Relaxed point defects in Ir2Ga (Pm)

Each is one defect in a periodic cell, named by the atoms that it adds and removes. Nearby atoms may have rearranged, and its site needn't be the most stable one. Unless it was free, the lattice is the bulk crystal's, which may come from another functional.

One Ir vacancy (Ga36Ir71), relaxed in r2SCAN:
107
Lattice="9.1844 0 0.0056 -13.7766 -8.4488 -0.0085 19.8491 0 -19.5776" pbc="T T T"
Ir 15.14 -5.633 -19.532
Ir 19.747 -5.626 -19.547
Ir 19.732 -2.815 -19.529
Ir 24.339 -2.823 -19.544
Ir 24.299 0 -19.526
Ir 28.909 0 -19.528
Ir 12.476 -5.643 -17.514
Ir 17.047 -5.645 -17.495
Ir 17.068 -2.806 -17.511
Ir 21.639 -2.804 -17.492
Ir 21.671 0 -17.504
Ir 26.235 0 -17.526
Ir 10.15 -6.978 -17.282
Ir 14.74 -7.04 -17.256
Ir 14.732 -4.202 -17.252
Ir 23.926 -1.47 -17.274
Ir 19.332 -1.409 -17.253
Ir 19.324 -4.247 -17.249
Ga 11.671 -7.03 -15.269
Ga 11.674 -4.212 -15.264
Ga 16.266 -4.237 -15.261
Ga 16.263 -1.419 -15.266
Ga 7.086 -7.093 -15.233
Ga 20.862 -1.356 -15.225
Ir 9.245 -5.647 -15.081
Ir 13.847 -5.644 -15.08
Ir 13.837 -2.802 -15.078
Ir 18.44 -2.805 -15.077
Ir 18.459 0 -15.101
Ir 23.096 0 -15.114
Ir 16.271 0 -13.056
Ga 4.871 -7.086 -13.016
Ga 9.361 -7.081 -13.015
Ir 7.102 -5.701 -13.028
Ir 11.694 -5.622 -13.027
Ga 9.412 -4.223 -13.019
Ga 14.004 -4.226 -13.016
Ir 16.286 -2.827 -13.024
Ir 11.694 -2.748 -13.025
Ga 13.954 -1.368 -13.012
Ga 18.648 -1.362 -13.008
Ga 7.171 -7.096 -10.874
Ir 4.935 -5.649 -10.949
Ir 9.522 -5.639 -10.939
Ir 9.528 -2.8 -10.946
Ir 14.115 -2.81 -10.936
Ga 11.763 -1.353 -10.871
Ir 14.072 0 -10.904
Ir 18.543 0 -10.883
Ga 2.572 -7.034 -10.835
Ga 7.189 -4.236 -10.823
Ga 11.782 -4.213 -10.82
Ga 16.348 -1.415 -10.827
Ir 11.084 0 -8.765
Ir -0.4 -7.005 -8.68
Ir 1.905 -5.656 -8.714
Ir 6.509 -5.659 -8.728
Ir 4.192 -4.236 -8.685
Ir 8.784 -4.212 -8.682
Ir 6.497 -2.792 -8.711
Ir 11.101 -2.79 -8.725
Ir 13.376 -1.444 -8.672
Ir 15.718 0 -8.695
Ir 4.198 -6.953 -8.65
Ir 8.79 -1.496 -8.647
Ga -3.41 -7.046 -6.624
Ga 1.172 -7.044 -6.621
Ga 1.174 -4.222 -6.626
Ga 5.766 -4.227 -6.623
Ga 5.764 -1.404 -6.618
Ga 10.367 -1.403 -6.616
Ir -1.148 -5.635 -6.455
Ir 3.444 -2.814 -6.453
Ir 12.625 0 -6.464
Ir 3.436 -5.622 -6.433
Ir 8.028 -2.827 -6.43
Ir 8.071 0 -6.448
Ir -3.28 -5.633 -4.471
Ir 1.305 -5.632 -4.459
Ir 1.312 -2.816 -4.468
Ir 5.898 -2.817 -4.456
Ir 5.909 0 -4.472
Ir 10.498 0 -4.454
Ga -5.63 -7.039 -4.275
Ga -1.04 -7.044 -4.28
Ga -1.04 -4.229 -4.266
Ga 3.552 -4.22 -4.263
Ga 3.552 -1.405 -4.277
Ga 8.147 -1.409 -4.266
Ir -8.66 -7.05 -2.262
Ir -4.066 -7.047 -2.253
Ir -4.064 -4.227 -2.256
Ir 0.528 -4.221 -2.253
Ir 0.527 -1.402 -2.25
Ir 5.116 -1.398 -2.253
Ir -6.381 -5.626 -2.133
Ir -1.788 -5.628 -2.131
Ir -1.789 -2.822 -2.13
Ir 2.804 -2.821 -2.128
Ir 2.807 0 -2.136
Ir 7.398 0 -2.135
Ga -7.003 -7.039 -0.058
Ga -2.414 -7.037 -0.047
Ga -2.405 -4.232 -0.036
Ga 2.187 -4.217 -0.033
Ga 2.178 -1.411 -0.044
Ga 6.773 -1.41 -0.049
